Relaxed structures from a DFT study of interstitial H near the interface of SiO2 on Si(110)

They can include metastable forms and reference structures, such as a clean host or a free molecule. Learned potentials proposed many of the starting structures, and made any amorphous part.

A periodic cell (H7O73Si152, charge -1), relaxed in r2SCAN:
232
Lattice="10.8886 0 0 0 11.5491 0 -0.1241 0.8352 31.0585" pbc="T T T"
Si 1.522 4.102 0.537
Si 1.504 0.32 0.614
Si 7.927 2.16 0.621
Si 7.967 6.087 0.639
Si 2.868 6.051 0.682
Si 1.438 7.903 0.678
Si 2.729 9.872 0.711
Si 6.629 0.213 0.83
Si 2.911 2.206 0.768
Si 6.681 4.14 0.841
Si 8.072 9.931 0.811
Si 6.691 8.037 0.867
Si 9.5 2.198 2.424
Si 0.019 4.11 2.426
Si 0.017 0.302 2.484
Si 9.521 6.045 2.45
Si -0.006 7.963 2.554
Si 9.544 9.914 2.623
Si 4.071 6.044 2.695
Si 4.002 9.887 2.696
Si 5.353 0.252 2.763
Si 4.071 2.22 2.779
Si 5.411 4.13 2.774
Si 5.386 7.995 2.783
Si 8.19 2.2 4.449
Si 1.327 0.306 4.48
Si 1.268 4.115 4.462
Si 2.629 6.024 4.537
Si 8.186 6.044 4.458
Si 1.302 7.965 4.527
Si 6.823 0.273 4.577
Si 2.662 2.222 4.606
Si 6.834 4.121 4.598
Si 6.831 7.974 4.607
Si 2.639 9.901 4.576
Si 8.182 9.9 4.559
Si 0.007 0.31 6.425
Si 9.504 2.201 6.413
Si 10.842 4.131 6.419
Si 4.025 6.01 6.436
Si 9.497 6.063 6.422
Si 5.354 7.927 6.444
Si 9.581 9.943 6.439
Si 5.426 0.266 6.477
Si 4.069 2.201 6.49
Si 5.433 4.119 6.49
Si 10.861 7.97 6.471
Si 4.053 9.9 6.472
Si 1.347 0.282 8.375
Si 6.765 0.332 8.402
Si 2.709 2.203 8.406
Si 8.141 2.203 8.351
Si 1.327 4.125 8.354
Si 6.779 4.113 8.41
Si 2.702 6.038 8.383
Si 8.141 5.994 8.357
Si 6.487 7.613 8.425
Si 1.347 7.97 8.386
H 7.455 8.932 8.398
Si 2.707 9.9 8.403
Si 8.411 10.253 8.401
Si 0.011 0.305 10.322
Si 4.064 2.198 10.333
Si 9.507 2.203 10.275
Si -0.041 4.131 10.281
Si 5.416 4.119 10.33
Si 4.03 6.019 10.331
Si 9.503 6.067 10.277
Si -0.012 7.974 10.312
Si 4.054 9.899 10.338
Si 5.414 11.813 10.325
Si 5.349 7.938 10.407
Si 9.58 9.936 10.363
Si 2.702 2.214 12.246
Si 8.146 2.198 12.197
Si 1.306 4.121 12.215
Si 6.783 4.125 12.239
Si 2.67 6.031 12.244
Si 8.142 6.055 12.202
Si 8.157 9.895 12.235
Si 6.791 11.813 12.231
Si 1.335 7.976 12.257
Si 6.785 7.987 12.277
Si 2.697 9.901 12.272
Si 1.357 11.841 12.255
Si 4.085 2.194 14.136
Si 9.514 2.186 14.105
Si -0.043 4.116 14.134
Si 4.078 6.069 14.135
Si 9.496 6.062 14.121
Si 5.42 11.822 14.146
Si 5.416 4.122 14.16
Si -0.026 7.977 14.188
Si 5.413 7.993 14.209
Si 4.04 9.906 14.219
Si 9.5 9.895 14.172
Si -0.021 11.817 14.17
Si 8.203 2.197 16.034
Si 1.453 4.105 15.958
Si 2.711 6.066 16.029
Si 8.076 6.057 15.991
Si 2.772 2.167 16.07
Si 6.787 4.1 16.064
Si 8.078 9.908 16.054
Si 1.323 11.85 16.11
Si 6.776 11.853 16.063
Si 1.299 7.971 16.154
Si 6.704 7.989 16.19
Si 2.67 9.9 16.173
Si 9.502 5.943 17.811
Si 9.627 2.331 17.932
Si 0.169 4.191 17.858
Si 4.117 2.185 18.018
Si 5.453 4.113 18.015
Si 4.024 5.985 17.966
Si 10.684 7.966 18.006
Si 9.416 9.964 17.955
Si -0.051 11.824 18.043
Si 5.45 11.796 18.005
Si 5.281 7.939 18.152
Si 3.984 9.974 18.161
O 8.585 2.763 19.145
O 8.591 5.521 19.135
H 3.214 2.193 19.21
O 0.991 4.337 19.302
O 3.092 5.947 19.326
O 6.423 11.708 19.339
O 6.364 4.142 19.404
O 8.531 10.086 19.355
O 0.85 11.613 19.414
O 6.088 7.667 19.591
O 3.12 10.279 19.552
Si 7.951 4.146 19.711
Si 1.896 5.334 20.21
Si 0.275 7.925 20.291
Si 7.43 10.844 20.253
Si 1.759 10.661 20.359
O 1.028 6.566 20.796
O 1.047 9.271 20.774
H 9.837 7.942 20.938
Si 6.105 8.183 21.114
O 6.66 9.703 21.109
O 8.283 4.132 21.271
O 8.092 11.884 21.302
O 2.493 4.513 21.459
O 1.959 11.463 21.741
O 4.623 8.222 21.787
O 6.974 7.202 22.093
O 3.105 2.103 22.378
O 4.954 3.989 22.358
Si 3.358 3.695 22.519
Si 8.733 4.604 22.725
Si 7.705 0.836 22.789
O 6.611 2.018 22.786
O 9.191 6.166 22.802
Si 2.089 0.981 22.943
O 9.976 3.726 23.239
Si 8.099 7.273 23.274
O 0.715 1.694 23.425
Si 6.088 3.42 23.382
Si 4.444 8.339 23.392
O 8.415 8.868 23.44
O 9.036 1.283 23.561
O 7.376 4.378 23.606
O 7.02 11.172 23.576
O 3.199 9.278 23.768
Si 10.217 2.296 23.964
O 4.124 6.864 24.002
O 5.817 8.931 24.034
O 2.937 4.064 24.051
Si 7.229 9.715 24.194
O 2.686 11.778 24.254
H 0.362 9.214 24.628
O 0.781 10.077 24.617
O 5.344 3.277 24.825
O 7.826 6.853 24.837
Si 2.381 10.267 24.758
Si 3.894 3.801 25.341
Si 3.609 6.699 25.534
O 10.13 2.541 25.571
O 2.005 6.962 25.625
O 7.603 9.919 25.753
O 10.29 7.171 25.909
O 9.083 4.892 26.123
O 4 5.233 26.1
Si 8.812 6.486 26.075
H 6.706 0.709 26.282
O 3.256 2.678 26.293
O 2.859 10.022 26.292
O 4.368 7.847 26.369
Si 9.465 3.444 26.741
Si 0.809 7.032 26.711
Si 6.782 10.886 26.781
O 5.309 10.284 26.946
Si 4.073 9.281 27.065
O 8.124 2.806 27.397
O 8.134 7.047 27.425
O 1.368 1.298 27.566
O 0.877 5.741 27.649
Si 2.646 2.269 27.722
O 1.026 8.291 27.684
O 10.474 3.579 28.003
O 7.483 10.854 28.236
O 9.864 12.018 28.35
O 2.178 3.62 28.489
O 9.696 9.416 28.492
O 3.74 1.473 28.613
Si 0.798 4.456 28.605
O 3.862 8.908 28.626
O 7.371 4.957 28.693
Si 0.543 12.116 28.747
O 5.92 2.841 28.838
Si 7.442 3.358 28.764
Si 7.412 6.556 28.781
O 5.903 7.148 28.855
Si 0.369 9.172 28.854
O 1.12 10.608 28.909
Si 8.937 10.793 28.89
Si 4.757 7.997 29.635
Si 4.801 2.053 29.688
O 8.295 2.913 30.079
O 0.566 4.873 30.147
O 8.294 6.989 30.081
O 0.685 1.331 30.168
O 0.484 8.503 30.315
O 3.751 6.997 30.417
O 5.528 0.89 30.54
O 8.858 10.867 30.494
H 3.537 10.706 30.619
O 3.998 3.035 30.689
O 5.514 8.994 30.65
H 5.597 5.036 30.768

A periodic cell (H7O73Si152, net moment 1 μB), relaxed in r2SCAN:
232
Lattice="10.8886 0 0 0 11.5491 0 -0.1241 0.8352 31.0585" pbc="T T T"
Si 1.528 4.098 0.527
Si 1.504 0.316 0.604
Si 7.928 2.158 0.618
Si 7.961 6.081 0.634
Si 2.871 6.046 0.676
Si 1.44 7.897 0.666
Si 2.728 9.867 0.694
Si 6.631 0.206 0.823
Si 2.91 2.199 0.758
Si 6.674 4.132 0.839
Si 8.075 9.924 0.802
Si 6.691 8.035 0.855
Si 9.508 2.202 2.421
Si 0.033 4.117 2.425
Si 9.52 6.039 2.442
Si 0.016 0.298 2.483
Si -0.004 7.954 2.543
Si 9.547 9.907 2.615
Si 5.345 0.246 2.749
Si 4.075 6.038 2.694
Si 3.993 9.88 2.684
Si 4.055 2.207 2.781
Si 5.405 4.117 2.775
Si 5.386 7.993 2.772
Si 8.192 2.199 4.437
Si 1.297 0.279 4.495
Si 1.286 4.125 4.467
Si 8.193 6.041 4.452
Si 1.298 7.954 4.521
Si 6.83 0.275 4.55
Si 2.633 2.206 4.604
Si 6.84 4.121 4.591
Si 2.66 6.039 4.554
Si 6.832 7.969 4.595
Si 2.63 9.888 4.567
Si 8.187 9.897 4.552
Si -0.024 0.273 6.447
Si 5.407 0.3 6.421
Si 9.495 2.183 6.413
Si 10.848 4.117 6.423
Si 9.498 6.042 6.426
Si 4.049 2.223 6.481
Si 5.436 4.13 6.483
Si 4.065 6.053 6.457
Si -0.023 7.957 6.467
Si 5.433 7.981 6.49
Si 4.053 9.908 6.451
Si 9.528 9.891 6.477
Si 8.127 2.172 8.346
Si 1.347 0.272 8.374
Si 2.704 2.2 8.406
Si 1.337 4.122 8.352
Si 6.773 4.1 8.408
Si 2.709 6.046 8.384
Si 8.132 6.027 8.358
Si 1.355 7.973 8.387
Si 6.787 7.962 8.419
Si 2.718 9.903 8.401
Si 8.188 9.861 8.402
H 5.714 10.387 8.356
Si 6.7 11.706 8.405
Si 4.046 2.215 10.339
Si 9.496 2.181 10.27
Si -0.032 4.116 10.275
Si 5.418 4.129 10.332
Si 9.502 6.045 10.277
Si 4.064 6.058 10.314
Si -0.006 7.96 10.319
Si 5.426 7.985 10.348
Si 9.531 9.886 10.324
Si -0.014 11.818 10.304
Si 5.398 0.291 10.377
Si 4.054 9.904 10.355
Si 2.673 2.196 12.248
Si 8.145 2.195 12.204
Si 1.324 4.128 12.21
Si 6.788 4.124 12.244
Si 2.701 6.045 12.231
Si 8.147 6.052 12.208
Si 8.16 9.891 12.24
Si 1.33 11.81 12.244
Si 1.333 7.964 12.268
Si 6.785 7.98 12.278
Si 2.69 9.888 12.28
Si 6.796 11.813 12.258
Si 4.069 2.18 14.137
Si 9.521 2.191 14.107
Si -0.028 4.122 14.135
Si 4.083 6.062 14.139
Si 9.495 6.056 14.132
Si 5.413 4.109 14.161
Si -0.024 7.969 14.202
Si 5.416 7.99 14.214
Si 4.034 9.897 14.23
Si 9.498 9.887 14.178
Si -0.025 11.812 14.172
Si 5.415 11.816 14.164
Si 8.207 2.196 16.037
Si 1.456 4.103 15.967
Si 8.069 6.047 15.999
Si 2.715 6.061 16.036
Si 2.768 2.16 16.079
Si 6.78 4.09 16.071
Si 8.077 9.901 16.062
Si 1.321 11.844 16.115
Si 6.781 11.849 16.073
Si 1.299 7.962 16.168
Si 6.703 7.984 16.198
Si 2.669 9.893 16.185
Si 9.498 5.935 17.82
Si 9.629 2.324 17.939
Si 0.169 4.188 17.867
Si 4.114 2.176 18.026
Si 5.449 4.106 18.027
Si 4.025 5.982 17.977
Si 10.68 7.957 18.019
Si 9.415 9.956 17.966
Si 5.455 11.793 18.016
Si -0.052 11.816 18.051
Si 5.283 7.934 18.164
Si 3.989 9.969 18.171
O 8.582 2.758 19.144
O 8.584 5.513 19.137
H 3.207 2.183 19.214
O 0.994 4.331 19.305
O 3.081 5.949 19.325
O 6.426 11.706 19.346
O 6.363 4.131 19.409
O 8.528 10.081 19.358
O 0.857 11.603 19.411
O 6.093 7.662 19.594
O 3.127 10.278 19.557
Si 7.95 4.138 19.722
Si 1.895 5.327 20.22
Si 0.275 7.918 20.307
Si 7.431 10.84 20.265
Si 1.764 10.655 20.367
O 1.023 6.556 20.804
O 1.054 9.263 20.772
H 9.836 7.943 20.949
Si 6.106 8.176 21.122
O 6.658 9.698 21.111
O 8.291 4.124 21.276
O 8.098 11.879 21.307
O 2.502 4.505 21.459
O 1.96 11.46 21.743
O 4.621 8.212 21.785
O 6.977 7.195 22.094
O 3.111 2.097 22.377
O 4.96 3.983 22.361
Si 3.365 3.687 22.524
Si 8.738 4.599 22.733
Si 7.71 0.832 22.796
O 6.618 2.014 22.788
O 9.193 6.162 22.804
Si 2.095 0.977 22.948
O 9.982 3.722 23.244
Si 8.101 7.268 23.278
O 0.721 1.692 23.426
Si 6.093 3.414 23.387
Si 4.442 8.333 23.392
O 8.415 8.862 23.443
O 9.043 1.278 23.565
O 7.38 4.373 23.61
O 7.024 11.167 23.58
O 3.196 9.27 23.765
Si 10.224 2.291 23.968
O 4.126 6.856 24.002
O 5.816 8.927 24.03
O 2.941 4.057 24.053
Si 7.228 9.709 24.197
O 2.691 11.771 24.255
H 0.356 9.216 24.626
O 0.779 10.076 24.612
O 5.347 3.269 24.829
O 7.826 6.846 24.84
Si 2.379 10.26 24.756
Si 3.899 3.796 25.344
Si 3.614 6.693 25.534
O 10.139 2.534 25.575
O 2.01 6.956 25.626
O 7.595 9.91 25.759
O 10.293 7.164 25.907
O 9.085 4.885 26.125
O 4.005 5.228 26.103
Si 8.816 6.479 26.073
O 3.258 2.676 26.299
O 2.854 10.012 26.291
H 6.703 12.255 26.285
O 4.373 7.842 26.368
Si 9.47 3.437 26.74
Si 0.812 7.026 26.708
Si 6.775 10.882 26.783
O 5.301 10.284 26.954
Si 4.07 9.274 27.062
O 8.128 2.798 27.397
O 8.142 7.04 27.427
O 1.368 1.293 27.569
Si 2.646 2.265 27.724
O 0.883 5.736 27.65
O 1.025 8.286 27.683
O 10.474 3.574 28.007
O 7.477 10.849 28.239
O 9.861 12.012 28.344
O 2.177 3.611 28.501
O 9.692 9.408 28.493
O 3.737 1.466 28.618
Si 0.798 4.452 28.603
O 3.856 8.898 28.625
O 7.372 4.951 28.702
Si 0.539 12.11 28.744
O 5.923 2.834 28.838
Si 7.446 3.352 28.761
Si 7.416 6.549 28.778
Si 0.366 9.166 28.849
O 5.908 7.143 28.857
O 1.115 10.603 28.916
Si 8.934 10.787 28.883
Si 4.759 7.993 29.627
Si 4.805 2.044 29.684
O 8.296 2.906 30.082
O 0.564 4.872 30.148
O 8.295 6.98 30.084
O 0.671 1.324 30.17
O 0.481 8.494 30.312
O 3.763 6.992 30.425
O 5.535 0.88 30.535
O 8.862 10.868 30.491
O 5.513 8.995 30.644
H 3.542 10.703 30.608
O 4.011 3.022 30.699
H 5.587 5.027 30.77

A periodic cell (H7O73Si152, net moment 1 μB), relaxed in r2SCAN:
232
Lattice="10.8886 0 0 0 11.5491 0 -0.1241 0.8352 31.0585" pbc="T T T"
Si 1.524 4.101 0.526
Si 1.505 0.32 0.602
Si 7.926 2.16 0.613
Si 7.966 6.087 0.63
Si 2.869 6.051 0.673
Si 1.44 7.903 0.668
Si 2.728 9.872 0.698
Si 6.629 0.212 0.822
Si 2.91 2.205 0.757
Si 6.679 4.139 0.834
Si 8.072 9.93 0.8
Si 6.692 8.038 0.856
Si 9.5 2.198 2.417
Si 0.022 4.111 2.418
Si 9.522 6.043 2.441
Si 0.017 0.302 2.479
Si -0.005 7.963 2.545
Si 9.544 9.913 2.615
Si 4.073 6.044 2.689
Si 3.999 9.887 2.686
Si 5.35 0.254 2.754
Si 4.067 2.219 2.772
Si 5.41 4.129 2.767
Si 5.387 7.997 2.774
Si 8.19 2.2 4.439
Si 8.189 6.042 4.448
Si 1.324 0.304 4.474
Si 1.271 4.117 4.455
Si 2.629 6.027 4.529
Si 1.3 7.966 4.522
Si 6.821 0.277 4.567
Si 2.658 2.221 4.599
Si 6.836 4.121 4.589
Si 6.834 7.97 4.599
Si 2.639 9.901 4.57
Si 8.179 9.906 4.551
Si 0.012 0.315 6.421
Si 9.501 2.204 6.407
Si 10.846 4.133 6.416
Si 4.018 6.007 6.429
Si 9.495 6.062 6.415
Si 5.357 7.928 6.435
Si 9.578 9.943 6.431
Si 5.428 0.269 6.468
Si 4.063 2.199 6.486
Si 5.434 4.117 6.481
Si -0.026 7.972 6.468
Si 4.05 9.899 6.467
Si 8.143 2.213 8.348
Si 1.351 0.284 8.373
Si 6.759 0.337 8.401
Si 2.709 2.207 8.405
Si 1.328 4.123 8.351
Si 6.772 4.11 8.408
Si 2.699 6.039 8.382
Si 8.145 5.992 8.356
Si 6.5 7.622 8.422
Si 1.348 7.971 8.386
H 7.453 8.934 8.389
Si 2.705 9.9 8.401
Si 8.396 10.245 8.397
Si 0.017 0.309 10.324
Si 4.058 2.197 10.334
Si 9.503 2.204 10.277
Si -0.034 4.133 10.281
Si 5.417 4.119 10.334
Si 4.02 6.016 10.336
Si 9.498 6.064 10.284
Si -0.011 7.975 10.313
Si 4.049 9.898 10.338
Si 5.416 11.816 10.331
Si 5.351 7.938 10.408
Si 9.575 9.936 10.365
Si 8.143 2.198 12.202
Si 1.309 4.122 12.22
Si 6.784 4.125 12.246
Si 8.143 6.053 12.21
Si 8.153 9.9 12.239
Si 6.788 11.816 12.238
Si 2.696 2.212 12.25
Si 2.669 6.036 12.251
Si 1.332 7.977 12.262
Si 6.787 7.983 12.28
Si 2.697 9.902 12.276
Si 1.354 11.836 12.26
Si 4.078 2.192 14.143
Si 9.512 2.187 14.111
Si -0.041 4.116 14.141
Si 4.078 6.069 14.141
Si 9.497 6.06 14.13
Si 5.415 4.12 14.167
Si -0.025 7.977 14.197
Si 5.415 7.994 14.214
Si 4.037 9.905 14.226
Si 9.496 9.893 14.177
Si -0.023 11.817 14.174
Si 5.418 11.823 14.154
Si 8.202 2.198 16.04
Si 1.453 4.106 15.966
Si 2.711 6.066 16.036
Si 8.073 6.055 15.998
Si 2.769 2.166 16.079
Si 6.784 4.098 16.073
Si 8.076 9.907 16.061
Si 1.321 11.849 16.116
Si 6.777 11.853 16.068
Si 1.298 7.969 16.163
Si 6.703 7.989 16.197
Si 2.669 9.899 16.18
Si 9.5 5.942 17.819
Si 9.627 2.33 17.94
Si 0.169 4.192 17.867
Si 4.114 2.182 18.026
Si 5.449 4.112 18.027
Si 4.022 5.986 17.976
Si 10.682 7.964 18.017
Si 9.415 9.961 17.964
Si 5.451 11.797 18.012
Si -0.053 11.822 18.052
Si 5.28 7.939 18.162
Si 3.986 9.973 18.168
O 8.579 2.765 19.143
O 8.584 5.52 19.135
H 3.208 2.188 19.214
O 0.994 4.336 19.305
O 3.081 5.954 19.326
O 6.428 11.71 19.337
O 6.362 4.14 19.41
O 8.529 10.084 19.356
O 0.853 11.609 19.413
O 6.09 7.667 19.593
O 3.122 10.28 19.553
Si 7.949 4.145 19.72
Si 1.895 5.333 20.22
Si 0.274 7.924 20.305
Si 7.43 10.845 20.26
Si 1.762 10.66 20.367
O 1.021 6.562 20.803
O 1.052 9.268 20.774
H 9.833 7.948 20.943
Si 6.104 8.182 21.12
O 6.655 9.704 21.107
O 8.292 4.131 21.274
O 8.095 11.885 21.302
O 2.501 4.511 21.459
O 1.962 11.466 21.742
O 4.62 8.219 21.785
O 6.977 7.202 22.091
O 3.112 2.103 22.376
O 4.96 3.99 22.36
Si 3.365 3.693 22.523
Si 8.739 4.606 22.731
Si 7.709 0.838 22.792
O 6.617 2.021 22.784
O 9.193 6.169 22.802
Si 2.095 0.983 22.947
O 9.983 3.729 23.241
Si 8.1 7.274 23.275
O 0.721 1.697 23.424
Si 6.093 3.421 23.385
Si 4.441 8.339 23.392
O 8.414 8.869 23.44
O 9.043 1.285 23.559
O 7.381 4.379 23.608
O 7.024 11.174 23.577
O 3.194 9.275 23.765
Si 10.224 2.297 23.964
O 4.127 6.863 24.001
O 5.815 8.934 24.029
O 2.941 4.062 24.053
Si 7.227 9.716 24.195
O 2.692 11.777 24.254
H 0.355 9.223 24.628
O 0.779 10.083 24.615
O 5.348 3.276 24.827
O 7.827 6.853 24.837
Si 2.379 10.266 24.756
Si 3.9 3.801 25.343
Si 3.614 6.699 25.534
O 10.137 2.54 25.572
O 2.01 6.962 25.626
O 7.596 9.918 25.756
O 10.293 7.17 25.907
O 9.085 4.891 26.122
O 4.005 5.234 26.102
Si 8.816 6.485 26.071
H 6.703 0.712 26.284
O 3.26 2.681 26.297
O 2.854 10.018 26.29
O 4.373 7.848 26.369
Si 9.469 3.443 26.737
Si 0.812 7.031 26.707
Si 6.776 10.888 26.781
O 5.303 10.289 26.953
Si 4.071 9.281 27.061
O 8.126 2.805 27.394
O 8.14 7.045 27.424
O 1.369 1.297 27.565
O 0.882 5.74 27.648
Si 2.647 2.269 27.721
O 1.025 8.289 27.685
O 10.473 3.578 28.004
O 7.478 10.855 28.238
O 9.862 12.017 28.344
O 2.176 3.615 28.498
O 9.692 9.414 28.492
O 3.737 1.47 28.617
Si 0.798 4.455 28.6
O 3.858 8.905 28.625
O 7.372 4.956 28.702
Si 0.54 12.114 28.741
O 5.924 2.837 28.84
Si 7.446 3.356 28.759
Si 7.416 6.555 28.776
Si 0.366 9.171 28.849
O 5.908 7.149 28.858
O 1.116 10.607 28.915
Si 8.935 10.793 28.882
Si 4.757 7.997 29.627
Si 4.803 2.05 29.683
O 8.298 2.91 30.078
O 0.563 4.875 30.145
O 8.298 6.988 30.08
O 0.676 1.329 30.166
O 0.479 8.502 30.314
O 3.757 6.995 30.418
O 5.526 0.885 30.54
O 8.861 10.872 30.49
O 5.509 8.995 30.65
H 3.544 10.706 30.614
O 4.007 3.032 30.694
H 5.59 5.037 30.766

A periodic cell (H7O73Si152, charge +1), relaxed in r2SCAN:
232
Lattice="10.8886 0 0 0 11.5491 0 -0.1241 0.8352 31.0585" pbc="T T T"
Si 1.527 4.097 0.514
Si 1.506 0.316 0.591
Si 7.929 2.157 0.605
Si 7.96 6.082 0.623
Si 2.911 2.2 0.748
Si 2.869 6.045 0.662
Si 1.441 7.899 0.652
Si 2.728 9.869 0.684
Si 6.634 0.207 0.818
Si 6.676 4.13 0.828
Si 6.69 8.035 0.842
Si 8.074 9.924 0.787
Si 9.508 2.199 2.411
Si 0.03 4.117 2.412
Si 9.522 6.04 2.43
Si 0.017 0.297 2.475
Si -0.001 7.957 2.533
Si 9.547 9.908 2.603
Si 5.35 0.246 2.749
Si 4.078 6.035 2.678
Si 3.995 9.883 2.675
Si 4.055 2.204 2.773
Si 5.406 4.114 2.763
Si 5.383 7.992 2.759
Si 8.189 2.201 4.426
Si 8.194 6.038 4.438
Si 1.292 0.281 4.49
Si 1.28 4.132 4.451
Si 2.665 6.035 4.535
Si 1.318 7.953 4.5
Si 8.176 9.891 4.534
Si 6.83 0.275 4.557
Si 2.623 2.213 4.589
Si 6.837 4.121 4.58
Si 6.831 7.962 4.579
Si 2.639 9.896 4.562
Si 5.371 0.298 6.408
Si 9.498 2.191 6.394
Si 10.856 4.12 6.413
Si 4.053 6.045 6.447
Si 9.498 6.039 6.409
Si 0.007 7.929 6.447
Si 9.568 9.867 6.42
Si -0.021 0.279 6.451
Si 4.025 2.236 6.47
Si 5.435 4.133 6.471
Si 5.426 7.971 6.465
Si 4.044 9.892 6.463
Si 8.163 2.275 8.347
Si 1.349 0.272 8.374
Si 6.537 0.6 8.401
Si 2.696 2.207 8.405
Si 1.33 4.125 8.351
Si 6.756 4.152 8.409
Si 2.713 6.039 8.383
Si 8.152 6.037 8.355
Si 6.733 7.91 8.419
Si 1.355 7.959 8.386
Si 8.367 9.57 8.398
Si 2.704 9.893 8.4
H 7.516 10.905 8.426
Si 9.499 2.189 10.29
Si -0.024 4.118 10.283
Si 5.416 4.134 10.345
Si 9.501 6.041 10.29
Si 4.052 6.052 10.322
Si 0.024 7.931 10.338
Si 4.043 9.89 10.34
Si -0.013 11.821 10.298
Si 5.357 0.296 10.391
Si 4.018 2.233 10.351
Si 5.418 7.977 10.372
Si 9.571 9.86 10.375
Si 8.142 2.199 12.214
Si 1.318 4.136 12.225
Si 2.706 6.042 12.249
Si 8.148 6.049 12.219
Si 1.324 11.813 12.248
Si 6.797 11.815 12.249
Si 2.66 2.205 12.264
Si 6.784 4.126 12.256
Si 1.352 7.963 12.288
Si 6.783 7.973 12.293
Si 2.698 9.897 12.283
Si 8.15 9.885 12.252
Si 4.068 2.179 14.145
Si 9.519 2.191 14.116
Si -0.033 4.125 14.147
Si 9.496 6.059 14.142
Si 5.413 4.107 14.175
Si 4.086 6.06 14.154
Si -0.022 7.973 14.211
Si 5.414 7.99 14.226
Si 4.036 9.9 14.236
Si 9.497 9.889 14.187
Si -0.026 11.813 14.18
Si 5.418 11.817 14.162
Si 8.207 2.197 16.046
Si 1.456 4.102 15.975
Si 8.068 6.05 16.005
Si 2.712 6.062 16.045
Si 2.768 2.16 16.087
Si 6.782 4.09 16.082
Si 8.076 9.903 16.069
Si 1.32 11.845 16.122
Si 6.782 11.852 16.073
Si 1.298 7.965 16.177
Si 6.704 7.986 16.207
Si 2.668 9.896 16.19
Si 9.499 5.938 17.826
Si 9.63 2.326 17.95
Si 0.17 4.189 17.878
Si 4.114 2.177 18.035
Si 5.446 4.108 18.04
Si 4.023 5.984 17.986
Si 10.681 7.958 18.029
Si 9.417 9.955 17.974
Si 5.454 11.795 18.018
Si -0.053 11.817 18.061
Si 5.282 7.935 18.172
Si 3.991 9.97 18.177
O 8.574 2.761 19.141
O 8.577 5.516 19.134
H 3.201 2.179 19.218
O 0.998 4.333 19.309
O 3.075 5.959 19.327
O 6.436 11.709 19.335
O 6.36 4.134 19.418
O 8.528 10.078 19.359
O 0.861 11.602 19.412
O 6.095 7.664 19.595
O 3.127 10.279 19.556
Si 7.949 4.141 19.73
Si 1.896 5.33 20.23
Si 0.275 7.92 20.321
Si 7.432 10.843 20.267
Si 1.768 10.658 20.374
O 1.018 6.556 20.811
O 1.058 9.265 20.776
H 9.832 7.95 20.952
Si 6.105 8.18 21.126
O 6.651 9.704 21.107
O 8.304 4.128 21.278
O 8.1 11.884 21.303
O 2.51 4.508 21.461
O 1.968 11.466 21.744
O 4.619 8.213 21.783
O 6.981 7.2 22.091
O 3.122 2.1 22.375
O 4.968 3.99 22.363
Si 3.374 3.69 22.528
Si 8.747 4.606 22.737
Si 7.716 0.838 22.795
O 6.625 2.021 22.784
O 9.198 6.17 22.803
Si 2.104 0.984 22.95
O 9.992 3.73 23.246
Si 8.103 7.273 23.278
O 0.731 1.699 23.423
Si 6.1 3.42 23.388
Si 4.44 8.337 23.392
O 8.414 8.868 23.443
O 9.053 1.284 23.556
O 7.388 4.379 23.61
O 7.03 11.174 23.578
O 3.192 9.27 23.763
Si 10.233 2.296 23.964
O 4.131 6.859 24.001
O 5.814 8.935 24.024
O 2.948 4.057 24.056
Si 7.227 9.715 24.196
O 2.699 11.775 24.256
H 0.352 9.228 24.606
O 0.778 10.088 24.608
O 5.356 3.273 24.831
O 7.827 6.849 24.839
Si 2.378 10.264 24.753
Si 3.908 3.799 25.346
Si 3.62 6.695 25.533
O 10.145 2.534 25.573
O 2.015 6.956 25.625
O 7.588 9.915 25.76
O 10.296 7.163 25.904
O 9.086 4.885 26.121
O 4.013 5.232 26.105
Si 8.819 6.479 26.067
H 6.696 0.712 26.285
O 3.268 2.68 26.304
O 2.85 10.014 26.289
O 4.376 7.846 26.368
Si 9.472 3.437 26.733
Si 0.815 7.027 26.702
Si 6.769 10.888 26.781
O 5.296 10.291 26.964
Si 4.066 9.278 27.058
O 8.13 2.799 27.391
O 8.146 7.037 27.424
O 1.371 1.295 27.565
Si 2.648 2.267 27.722
O 0.886 5.739 27.65
O 1.025 8.287 27.681
O 10.473 3.574 28.004
O 7.473 10.857 28.24
O 9.861 12.016 28.338
O 2.176 3.61 28.507
O 9.689 9.411 28.489
O 3.733 1.465 28.624
Si 0.798 4.452 28.595
O 3.85 8.897 28.623
O 7.37 4.949 28.71
Si 0.538 12.111 28.735
O 5.93 2.826 28.843
Si 7.45 3.35 28.753
Si 7.418 6.548 28.77
Si 0.363 9.168 28.84
O 5.911 7.144 28.857
O 1.113 10.604 28.92
Si 8.933 10.791 28.873
Si 4.757 7.993 29.616
Si 4.806 2.043 29.681
O 8.302 2.904 30.077
O 0.559 4.87 30.144
O 8.297 6.98 30.08
O 0.667 1.325 30.166
O 0.476 8.496 30.307
O 3.765 6.988 30.419
O 5.525 0.878 30.545
O 8.866 10.872 30.486
O 5.504 8.993 30.644
H 3.552 10.703 30.607
O 4.018 3.027 30.701
H 5.583 5.03 30.766
